Relaxed structures from a DFT study of these cases:
- a top Cu atom (originally bonded to 4 Cl) carrying 2 hfac (the surface has 2 Cl fewer) on CuCl2(001)
- the reaction Cu* + 2 Cl* → Cu vacancy + CuCl2(g) at a top Cu atom (originally bonded to 4 Cl) on CuCl2(001)
- a top Cu atom (originally bonded to 4 Cl) carrying 1 hfac (the surface has 1 Cl fewer) on CuCl2(001)
- the reaction Cu(hfac)* + Cl* + Hhfac(g) → Cu(hfac)2* + HCl(g) at a top Cu atom (originally bonded to 4 Cl) on CuCl2(001)
- the reaction Cu(hfac)2* → Cu vacancy + Cu(hfac)2(g) at a top Cu atom (originally bonded to 4 Cl) on CuCl2(001)
- the reaction Cu* + 2 Cl* + 2 Hhfac(g) → Cu vacancy + Cu(hfac)2(g) + 2 HCl(g) at a top Cu atom (originally bonded to 4 Cl) on CuCl2(001)
- the etch reaction CuCl2(s) + 2 Hhfac(g) → Cu(hfac)2(g) + 2 HCl(g) of bulk CuCl2 (C2/m)

They can include metastable forms and reference structures, such as a clean host or a free molecule. Learned potentials proposed many of the starting structures, and made any amorphous part.

A slab (C10Cl58Cu30F12H2O4, net moment 29.9 μB), relaxed in r2SCAN+rVV10 with the first 30 atoms held:
116
Lattice="13.0369 0 0 -2.5868 12.7777 0 0 0 27.5" pbc="T T F"
Cl 9.778 0.508 6
Cl 6.129 1.36 6
Cl 2.48 2.212 6.001
Cl 11.868 3.064 6
Cl 8.219 3.916 6
Cl 4.57 4.767 6.001
Cl 0.921 5.619 6
Cl 10.309 6.471 6
Cl 6.66 7.323 6.001
Cl 3.011 8.175 6
Cl -0.638 9.027 6
Cl 8.75 9.879 6
Cl 5.101 10.73 6
Cl 1.452 11.582 6
Cl -2.197 12.434 6.001
Cu 4.473 0.582 7.36
Cu 0.824 1.434 7.36
Cu 10.212 2.286 7.36
Cu 6.563 3.138 7.36
Cu 2.914 3.989 7.36
Cu -0.735 4.841 7.36
Cu 8.653 5.693 7.36
Cu 5.004 6.545 7.36
Cu 1.355 7.397 7.36
Cu 10.743 8.249 7.36
Cu 7.094 9.1 7.36
Cu 3.445 9.952 7.36
Cu -0.204 10.804 7.36
Cu 9.184 11.656 7.36
Cu 5.535 12.508 7.36
Cl 12.198 0.668 8.71
Cl 8.553 1.505 8.721
Cl 4.906 2.357 8.722
Cl 1.262 3.213 8.722
Cl 10.641 4.064 8.715
Cl 6.99 4.915 8.717
Cl 3.354 5.763 8.726
Cl -0.3 6.617 8.719
Cl 9.083 7.472 8.714
Cl 5.442 8.316 8.723
Cl 1.793 9.171 8.72
Cl -1.857 10.026 8.713
Cl 7.527 10.881 8.715
Cl 3.884 11.726 8.724
Cl 0.231 12.581 8.72
Cl 9.707 11.371 11.577
Cl 1.257 1.16 11.706
Cl 10.524 1.96 11.724
Cl 6.91 2.807 11.742
Cl -0.408 4.503 11.713
Cl 8.976 5.391 11.666
Cl 11.083 7.951 11.719
Cl 4.885 0.209 11.771
Cl 1.742 7.022 11.775
Cl 7.436 8.808 11.849
Cl 3.834 9.579 11.823
Cl 0.192 10.466 11.768
Cl 5.988 12.031 11.849
Cl 3.317 3.75 11.865
Cu 9.257 7.299 12.925
Cu 7.986 10.612 12.87
Cu 12.617 0.318 12.997
Cu 8.923 1.141 13.114
Cu 5.259 2.026 13.093
Cu 1.543 2.915 13.095
Cu 10.951 3.762 13.063
Cu 7.432 4.557 13.1
Cu 0.02 6.292 13.071
Cu -1.503 9.706 13.095
Cu 4.198 11.369 13.121
Cu 0.625 12.221 13.129
Cu 2.271 8.718 13.214
Cu 3.716 5.221 13.493
Cl 8.335 12.276 14.313
Cl -0.095 2.047 14.416
Cl 9.286 2.975 14.428
Cl 5.609 3.927 14.382
Cl 11.381 5.521 14.424
Cl 7.762 6.367 14.362
Cl 0.443 8.066 14.431
Cl 9.776 9.012 14.396
Cl 7.242 0.401 14.451
Cl 3.636 1.246 14.469
Cl 1.784 4.642 14.536
Cl 4.114 7.101 14.458
Cl -1.062 11.482 14.458
Cl 2.648 10.543 14.551
F 6.208 10.101 15.09
C 6.333 10.139 16.453
F 7.603 10.438 16.729
F 5.556 11.114 16.898
C 5.918 8.767 16.997
F 7.557 4.391 17.052
H 7.953 8.104 17.093
O 4.675 8.638 17.131
F 2.048 2.82 17.215
C 6.918 7.823 17.208
F -1.277 8.022 17.245
F 0.17 9.633 17.166
F -0.012 3.447 17.448
Cu 3.795 6.96 17.385
F 8.933 6.001 17.509
C 6.59 6.504 17.512
O 2.163 7.955 17.476
O 2.922 5.282 17.608
O 5.443 6 17.612
C 1.018 7.448 17.587
C 1.674 5.122 17.673
H -0.355 5.807 17.714
C 0.682 6.098 17.654
C 7.722 5.497 17.783
C -0.119 8.475 17.75
C 1.244 3.657 17.868
F 7.704 5.148 19.076
F -0.31 8.705 19.062
F 1.298 3.352 19.175

A slab (C10Cl58Cu30F12H2O4, net moment 29.9 μB), relaxed in r2SCAN+rVV10 with the first 30 atoms held:
116
Lattice="13.0369 0 0 -2.5868 12.7777 0 0 0 27.5" pbc="T T F"
Cl 9.778 0.508 6
Cl 6.129 1.36 6
Cl 2.48 2.212 6.001
Cl 11.868 3.064 6
Cl 8.219 3.916 6
Cl 4.57 4.767 6.001
Cl 0.921 5.619 6
Cl 10.309 6.471 6
Cl 6.66 7.323 6.001
Cl 3.011 8.175 6
Cl -0.638 9.027 6
Cl 8.75 9.879 6
Cl 5.101 10.73 6
Cl 1.452 11.582 6
Cl -2.197 12.434 6.001
Cu 4.473 0.582 7.36
Cu 0.824 1.434 7.36
Cu 10.212 2.286 7.36
Cu 6.563 3.138 7.36
Cu 2.914 3.989 7.36
Cu -0.735 4.841 7.36
Cu 8.653 5.693 7.36
Cu 5.004 6.545 7.36
Cu 1.355 7.397 7.36
Cu 10.743 8.249 7.36
Cu 7.094 9.1 7.36
Cu 3.445 9.952 7.36
Cu -0.204 10.804 7.36
Cu 9.184 11.656 7.36
Cu 5.535 12.508 7.36
Cl 12.199 0.667 8.711
Cl 8.553 1.505 8.72
Cl 4.908 2.356 8.723
Cl 1.263 3.212 8.722
Cl 10.642 4.064 8.714
Cl 6.991 4.914 8.717
Cl 3.355 5.762 8.726
Cl -0.299 6.617 8.719
Cl 9.083 7.474 8.714
Cl 5.442 8.316 8.723
Cl 1.794 9.171 8.721
Cl -1.856 10.025 8.713
Cl 7.528 10.882 8.716
Cl 3.884 11.727 8.723
Cl 0.233 12.581 8.72
Cl 9.749 11.361 11.581
Cl 1.284 1.165 11.704
Cl 10.534 1.975 11.715
Cl 6.927 2.814 11.742
Cl -0.389 4.505 11.712
Cl 8.989 5.407 11.663
Cl 11.116 7.946 11.723
Cl 4.907 0.21 11.776
Cl 1.758 7.028 11.774
Cl 7.459 8.82 11.842
Cl 3.851 9.583 11.828
Cl 0.213 10.468 11.778
Cl 5.993 12.042 11.827
Cl 3.342 3.754 11.871
Cu 7.947 10.679 12.787
Cu 9.286 7.306 12.935
Cu 12.652 0.315 12.997
Cu 8.937 1.153 13.109
Cu 5.282 2.03 13.095
Cu 1.564 2.921 13.095
Cu 10.97 3.767 13.062
Cu 7.448 4.57 13.098
Cu 0.037 6.297 13.071
Cu -1.474 9.697 13.109
Cu 4.211 11.377 13.119
Cu 0.645 12.224 13.135
Cu 2.292 8.716 13.22
Cu 3.745 5.217 13.507
Cl 8.339 12.293 14.279
Cl -0.074 2.049 14.413
Cl 9.304 2.985 14.426
Cl 5.635 3.926 14.391
Cl 11.404 5.518 14.427
Cl 7.77 6.381 14.359
Cl 0.474 8.062 14.443
Cl 9.838 8.984 14.418
Cl 7.264 0.403 14.452
Cl 3.662 1.248 14.471
Cl 1.803 4.647 14.535
Cl 4.14 7.104 14.46
Cl -1.043 11.489 14.465
Cl 2.672 10.544 14.555
F 6.246 10.139 15.099
C 6.412 10.161 16.457
F 7.69 10.451 16.7
F 5.653 11.134 16.937
C 6.006 8.785 16.995
F 7.642 4.398 17.072
H 8.043 8.133 17.1
O 4.763 8.649 17.123
F 2.149 2.821 17.192
C 7.009 7.847 17.21
F 0.246 9.62 17.182
F -1.192 8.003 17.31
Cu 3.89 6.966 17.367
F 0.094 3.438 17.493
F 9.03 6.018 17.458
C 6.687 6.524 17.502
O 2.255 7.955 17.471
O 3.026 5.283 17.585
O 5.542 6.012 17.594
C 1.114 7.442 17.6
C 1.78 5.119 17.673
C 0.785 6.091 17.673
C 7.825 5.522 17.771
H -0.25 5.796 17.753
C -0.024 8.466 17.782
C 1.362 3.651 17.874
F 7.836 5.205 19.073
F -0.183 8.706 19.096
F 1.457 3.34 19.177

A slab (C10Cl58Cu30F12H2O4, net moment 29.9 μB), relaxed in r2SCAN+rVV10 with the first 30 atoms held:
116
Lattice="13.0369 0 0 -2.5868 12.7777 0 0 0 27.5" pbc="T T F"
Cl 9.778 0.508 6
Cl 6.129 1.36 6
Cl 2.48 2.212 6.001
Cl 11.868 3.064 6
Cl 8.219 3.916 6
Cl 4.57 4.767 6.001
Cl 0.921 5.619 6
Cl 10.309 6.471 6
Cl 6.66 7.323 6.001
Cl 3.011 8.175 6
Cl -0.638 9.027 6
Cl 8.75 9.879 6
Cl 5.101 10.73 6
Cl 1.452 11.582 6
Cl -2.197 12.434 6.001
Cu 4.473 0.582 7.36
Cu 0.824 1.434 7.36
Cu 10.212 2.286 7.36
Cu 6.563 3.138 7.36
Cu 2.914 3.989 7.36
Cu -0.735 4.841 7.36
Cu 8.653 5.693 7.36
Cu 5.004 6.545 7.36
Cu 1.355 7.397 7.36
Cu 10.743 8.249 7.36
Cu 7.094 9.1 7.36
Cu 3.445 9.952 7.36
Cu -0.204 10.804 7.36
Cu 9.184 11.656 7.36
Cu 5.535 12.508 7.36
Cl 12.198 0.667 8.71
Cl 8.553 1.506 8.72
Cl 4.907 2.357 8.723
Cl 1.262 3.213 8.721
Cl 10.641 4.065 8.714
Cl 6.991 4.915 8.717
Cl 3.355 5.763 8.726
Cl -0.3 6.617 8.719
Cl 9.083 7.473 8.714
Cl 5.443 8.316 8.723
Cl 1.794 9.171 8.721
Cl -1.856 10.025 8.713
Cl 7.528 10.881 8.716
Cl 3.884 11.727 8.724
Cl 0.232 12.581 8.72
Cl 9.732 11.365 11.578
Cl 1.27 1.167 11.704
Cl 10.526 1.97 11.715
Cl 6.916 2.815 11.738
Cl -0.4 4.508 11.714
Cl 8.98 5.405 11.664
Cl 11.102 7.95 11.723
Cl 4.894 0.214 11.774
Cl 1.747 7.03 11.776
Cl 7.45 8.818 11.842
Cl 3.841 9.584 11.826
Cl 0.202 10.471 11.775
Cl 5.985 12.042 11.84
Cl 3.327 3.758 11.87
Cu 7.955 10.662 12.808
Cu 9.274 7.307 12.932
Cu 12.639 0.316 12.998
Cu 8.929 1.155 13.11
Cu 5.267 2.035 13.092
Cu 1.55 2.922 13.095
Cu 10.957 3.765 13.061
Cu 7.437 4.566 13.097
Cu 0.025 6.301 13.07
Cu -1.484 9.704 13.107
Cu 4.197 11.376 13.121
Cu 0.634 12.228 13.133
Cu 2.282 8.72 13.221
Cu 3.727 5.222 13.505
Cl 8.334 12.286 14.289
Cl 7.253 0.406 14.447
Cl -0.086 2.049 14.414
Cl 9.29 2.987 14.429
Cl 5.62 3.932 14.388
Cl 11.39 5.522 14.423
Cl 7.763 6.38 14.356
Cl 0.457 8.066 14.439
Cl 9.814 8.995 14.408
Cl 3.649 1.251 14.471
Cl 1.79 4.646 14.538
Cl 4.122 7.106 14.463
Cl -1.056 11.492 14.464
Cl 2.656 10.548 14.559
F 6.217 10.13 15.095
C 6.355 10.163 16.457
F 7.626 10.467 16.722
F 5.578 11.133 16.915
C 5.952 8.786 16.997
F 7.611 4.411 17.06
H 7.991 8.138 17.092
O 4.71 8.647 17.13
F 2.112 2.815 17.202
C 6.958 7.849 17.205
F 0.199 9.616 17.18
F -1.238 7.996 17.274
Cu 3.842 6.964 17.381
F 0.053 3.43 17.473
F 8.985 6.034 17.479
C 6.64 6.527 17.504
O 2.205 7.95 17.48
O 2.979 5.28 17.601
O 5.496 6.014 17.604
C 1.063 7.435 17.596
C 1.733 5.114 17.675
H -0.299 5.787 17.731
C 0.736 6.083 17.664
C 7.78 5.528 17.773
C -0.078 8.456 17.768
C 1.315 3.645 17.872
F 7.78 5.196 19.072
F -0.258 8.687 19.081
F 1.393 3.336 19.176

A slab (C10Cl58Cu30F12H2O4, net moment 29.9 μB), relaxed in r2SCAN+rVV10 with the first 30 atoms held:
116
Lattice="13.0369 0 0 -2.5868 12.7777 0 0 0 27.5" pbc="T T F"
Cl 9.778 0.508 6
Cl 6.129 1.36 6
Cl 2.48 2.212 6.001
Cl 11.868 3.064 6
Cl 8.219 3.916 6
Cl 4.57 4.767 6.001
Cl 0.921 5.619 6
Cl 10.309 6.471 6
Cl 6.66 7.323 6.001
Cl 3.011 8.175 6
Cl -0.638 9.027 6
Cl 8.75 9.879 6
Cl 5.101 10.73 6
Cl 1.452 11.582 6
Cl -2.197 12.434 6.001
Cu 4.473 0.582 7.36
Cu 0.824 1.434 7.36
Cu 10.212 2.286 7.36
Cu 6.563 3.138 7.36
Cu 2.914 3.989 7.36
Cu -0.735 4.841 7.36
Cu 8.653 5.693 7.36
Cu 5.004 6.545 7.36
Cu 1.355 7.397 7.36
Cu 10.743 8.249 7.36
Cu 7.094 9.1 7.36
Cu 3.445 9.952 7.36
Cu -0.204 10.804 7.36
Cu 9.184 11.656 7.36
Cu 5.535 12.508 7.36
Cl 12.198 0.668 8.709
Cl 8.553 1.506 8.72
Cl 4.906 2.357 8.722
Cl 1.262 3.213 8.721
Cl 10.641 4.065 8.714
Cl 6.99 4.915 8.716
Cl 3.354 5.763 8.726
Cl -0.3 6.617 8.719
Cl 9.083 7.474 8.714
Cl 5.442 8.316 8.724
Cl 1.793 9.171 8.72
Cl -1.857 10.026 8.713
Cl 7.528 10.881 8.716
Cl 3.883 11.727 8.724
Cl 0.231 12.582 8.719
Cl 9.72 11.373 11.572
Cl 1.265 1.17 11.702
Cl 10.528 1.967 11.719
Cl 6.915 2.816 11.738
Cl -0.4 4.506 11.714
Cl 8.983 5.401 11.663
Cl 11.095 7.954 11.718
Cl 4.894 0.214 11.768
Cl 1.744 7.031 11.772
Cl 7.447 8.813 11.847
Cl 3.841 9.584 11.822
Cl 0.198 10.475 11.768
Cl 5.993 12.037 11.844
Cl 3.324 3.758 11.869
Cu 7.982 10.632 12.848
Cu 9.268 7.306 12.925
Cu 12.631 0.32 12.995
Cu 8.93 1.148 13.113
Cu 5.263 2.034 13.087
Cu 1.546 2.924 13.093
Cu 10.957 3.764 13.062
Cu 7.441 4.563 13.098
Cu 0.024 6.302 13.068
Cu -1.493 9.71 13.095
Cu 4.204 11.375 13.12
Cu 0.633 12.231 13.127
Cu 2.277 8.724 13.214
Cu 3.726 5.221 13.506
Cl 8.342 12.283 14.303
Cl 7.251 0.405 14.449
Cl -0.088 2.05 14.414
Cl 9.29 2.983 14.429
Cl 5.618 3.934 14.38
Cl 11.388 5.526 14.42
Cl 7.77 6.373 14.361
Cl 0.449 8.074 14.43
Cl 9.793 9.011 14.396
Cl 3.644 1.254 14.468
Cl 1.786 4.648 14.537
Cl 4.117 7.107 14.462
Cl -1.058 11.492 14.455
Cl 2.655 10.549 14.552
F 6.229 10.108 15.089
C 6.363 10.145 16.451
F 7.637 10.436 16.719
F 5.597 11.126 16.901
C 5.942 8.776 16.997
F 7.561 4.393 17.056
H 7.973 8.104 17.099
O 4.698 8.652 17.128
F 2.048 2.847 17.23
C 6.937 7.829 17.211
F 0.201 9.671 17.156
F -1.256 8.07 17.251
F -0.011 3.487 17.427
Cu 3.81 6.98 17.384
F 8.944 5.997 17.514
C 6.602 6.511 17.515
O 2.185 7.984 17.474
O 2.928 5.307 17.606
O 5.453 6.011 17.613
C 1.037 7.483 17.585
C 1.679 5.155 17.671
H -0.346 5.851 17.712
C 0.693 6.135 17.652
C -0.093 8.518 17.748
C 7.73 5.499 17.787
C 1.239 3.692 17.866
F 7.71 5.149 19.08
F -0.277 8.757 19.059
F 1.27 3.393 19.175

A slab (C10Cl58Cu30F12H2O4, net moment 29.7 μB), relaxed in r2SCAN+rVV10 with the first 30 atoms held:
116
Lattice="13.0369 0 0 -2.5868 12.7777 0 0 0 27.5" pbc="T T F"
Cl 9.778 0.508 6
Cl 6.129 1.36 6
Cl 2.48 2.212 6.001
Cl 11.868 3.064 6
Cl 8.219 3.916 6
Cl 4.57 4.767 6.001
Cl 0.921 5.619 6
Cl 10.309 6.471 6
Cl 6.66 7.323 6.001
Cl 3.011 8.175 6
Cl -0.638 9.027 6
Cl 8.75 9.879 6
Cl 5.101 10.73 6
Cl 1.452 11.582 6
Cl -2.197 12.434 6.001
Cu 4.473 0.582 7.36
Cu 0.824 1.434 7.36
Cu 10.212 2.286 7.36
Cu 6.563 3.138 7.36
Cu 2.914 3.989 7.36
Cu -0.735 4.841 7.36
Cu 8.653 5.693 7.36
Cu 5.004 6.545 7.36
Cu 1.355 7.397 7.36
Cu 10.743 8.249 7.36
Cu 7.094 9.1 7.36
Cu 3.445 9.952 7.36
Cu -0.204 10.804 7.36
Cu 9.184 11.656 7.36
Cu 5.535 12.508 7.36
Cl 12.199 0.661 8.713
Cl 8.561 1.5 8.719
Cl 4.904 2.361 8.716
Cl 1.254 3.214 8.715
Cl 10.636 4.069 8.716
Cl 6.995 4.914 8.717
Cl 3.346 5.77 8.715
Cl -0.303 6.619 8.715
Cl 9.082 7.478 8.719
Cl 5.446 8.317 8.728
Cl 1.791 9.174 8.718
Cl -1.86 10.027 8.713
Cl 7.534 10.87 8.729
Cl 3.885 11.728 8.724
Cl 0.229 12.583 8.716
Cl 4.866 0.227 11.727
Cl 1.231 1.132 11.706
Cl 10.563 1.976 11.741
Cl 7.036 2.638 11.667
Cl 3.279 3.709 11.741
Cl -0.418 4.536 11.726
Cl 11.222 7.927 11.69
Cl 0.192 10.513 11.744
Cl 9.689 11.333 11.658
Cl 8.774 5.634 11.81
Cl 5.374 6.207 11.788
Cl 1.721 7.084 11.755
Cl 3.795 9.661 11.799
Cl 5.997 12.06 11.863
Cl 7.243 8.789 12.286
Cu 6.875 4.758 12.566
Cu 9.176 7.682 12.635
Cu 7.848 10.794 12.891
Cu 5.293 2.042 13.033
Cu 12.632 0.318 13.059
Cu 8.891 1.241 13.096
Cu 1.626 2.906 13.071
Cu 11.023 3.735 13.132
Cu 3.668 5.538 13.12
Cu 0.042 6.303 13.097
Cu -1.428 9.699 13.099
Cu 4.144 11.454 13.095
Cu 0.623 12.261 13.114
Cu 2.285 8.759 13.238
Cl 5.7 3.919 14.283
Cl 7.219 0.458 14.43
Cl 3.645 1.296 14.423
Cl -0.026 2.09 14.424
Cl 1.975 4.694 14.416
Cl 0.441 8.106 14.441
Cl 9.845 8.951 14.366
Cl 8.323 12.34 14.401
Cl 9.351 2.988 14.457
Cl 11.446 5.514 14.465
Cl 3.961 7.293 14.516
Cl 2.598 10.641 14.537
Cl -1.05 11.493 14.463
F 8.114 6.036 15.017
C 8.062 6.033 16.378
F 5.874 11.394 16.505
F 7.905 4.782 16.781
F 9.239 6.483 16.82
C 6.893 6.932 16.812
H 8.165 8.655 16.844
C 7.155 8.292 16.949
O 5.802 6.329 16.956
F 2.653 2.947 17.098
Cu 4.109 7.201 17.203
F 0.324 9.626 17.218
C 6.128 9.178 17.252
F 0.563 3.438 17.384
O 3.367 5.464 17.448
F -1.013 7.927 17.37
O 4.901 8.931 17.379
F 7.783 10.897 17.402
O 2.44 8.084 17.477
C 6.466 10.662 17.46
C 2.137 5.223 17.556
C 1.082 6.13 17.582
C 1.331 7.498 17.573
H 0.068 5.77 17.652
C 1.813 3.732 17.766
C 0.141 8.45 17.81
F 6.019 11.08 18.645
F 1.922 3.445 19.074
F 0.015 8.662 19.131

A slab (C10Cl58Cu30F12H2O4, net moment 29.8 μB), relaxed in r2SCAN+rVV10 with the first 30 atoms held:
116
Lattice="13.0369 0 0 -2.5868 12.7777 0 0 0 27.5" pbc="T T F"
Cl 9.778 0.508 6
Cl 6.129 1.36 6
Cl 2.48 2.212 6.001
Cl 11.868 3.064 6
Cl 8.219 3.916 6
Cl 4.57 4.767 6.001
Cl 0.921 5.619 6
Cl 10.309 6.471 6
Cl 6.66 7.323 6.001
Cl 3.011 8.175 6
Cl -0.638 9.027 6
Cl 8.75 9.879 6
Cl 5.101 10.73 6
Cl 1.452 11.582 6
Cl -2.197 12.434 6.001
Cu 4.473 0.582 7.36
Cu 0.824 1.434 7.36
Cu 10.212 2.286 7.36
Cu 6.563 3.138 7.36
Cu 2.914 3.989 7.36
Cu -0.735 4.841 7.36
Cu 8.653 5.693 7.36
Cu 5.004 6.545 7.36
Cu 1.355 7.397 7.36
Cu 10.743 8.249 7.36
Cu 7.094 9.1 7.36
Cu 3.445 9.952 7.36
Cu -0.204 10.804 7.36
Cu 9.184 11.656 7.36
Cu 5.535 12.508 7.36
Cl 12.199 0.66 8.713
Cl 8.561 1.5 8.72
Cl 4.904 2.361 8.715
Cl 1.252 3.216 8.713
Cl 10.635 4.069 8.715
Cl 6.996 4.914 8.718
Cl 3.344 5.772 8.714
Cl -0.303 6.62 8.715
Cl 9.082 7.477 8.72
Cl 5.446 8.318 8.728
Cl 1.792 9.174 8.719
Cl -1.86 10.027 8.713
Cl 7.533 10.87 8.728
Cl 3.888 11.726 8.726
Cl 0.23 12.582 8.716
Cl 4.88 0.213 11.721
Cl 1.246 1.125 11.669
Cl 10.56 1.978 11.743
Cl 7.047 2.634 11.661
Cl 3.284 3.711 11.701
Cl -0.427 4.545 11.717
Cl 11.218 7.931 11.701
Cl 0.196 10.502 11.741
Cl 9.672 11.322 11.662
Cl 8.776 5.634 11.83
Cl 5.374 6.22 11.767
Cl 1.717 7.09 11.757
Cl 3.81 9.653 11.836
Cl 6.019 12.044 11.913
Cl 7.245 8.79 12.32
Cu 6.859 4.755 12.538
Cu 9.177 7.68 12.653
Cu 12.652 0.337 13.023
Cu 5.304 2.029 13.023
Cu 1.639 2.904 13.032
Cu 7.888 10.764 12.987
Cu 8.895 1.237 13.11
Cu 11.025 3.739 13.131
Cu 3.664 5.529 13.087
Cu 0.042 6.3 13.102
Cu -1.425 9.699 13.105
Cu 4.159 11.449 13.134
Cu 0.633 12.251 13.106
Cu 2.288 8.75 13.256
Cl 5.684 3.919 14.258
Cl 3.645 1.295 14.403
Cl -0.002 2.104 14.394
Cl 1.978 4.68 14.39
Cl 9.838 8.957 14.385
Cl 8.395 12.38 14.403
Cl 7.206 0.487 14.45
Cl 9.37 2.975 14.467
Cl 11.438 5.516 14.469
Cl 3.948 7.241 14.517
Cl 0.442 8.097 14.452
Cl -1.039 11.491 14.461
Cl 2.59 10.637 14.552
F 8.113 5.89 15.151
F 6.047 10.535 15.159
H 7.84 8.461 16.421
C 7.891 5.833 16.491
C 6.081 10.436 16.526
C 6.865 8.084 16.692
F 7.71 4.569 16.831
C 6.671 6.713 16.819
C 5.811 8.969 16.874
F 7.292 10.837 16.919
F 2.393 2.72 17.026
F 5.173 11.258 17.016
O 5.616 6.1 17.114
F 8.999 6.288 17.089
O 4.627 8.72 17.21
Cu 3.891 6.957 17.254
F -1.22 7.69 17.273
F 0.116 9.396 17.318
F 0.338 3.193 17.515
O 3.156 5.225 17.51
O 2.211 7.834 17.511
C 1.924 4.976 17.599
C 0.863 5.874 17.61
C 1.104 7.246 17.598
H -0.15 5.509 17.67
C 1.616 3.48 17.794
C -0.099 8.185 17.819
F 1.843 3.15 19.075
F -0.312 8.311 19.141
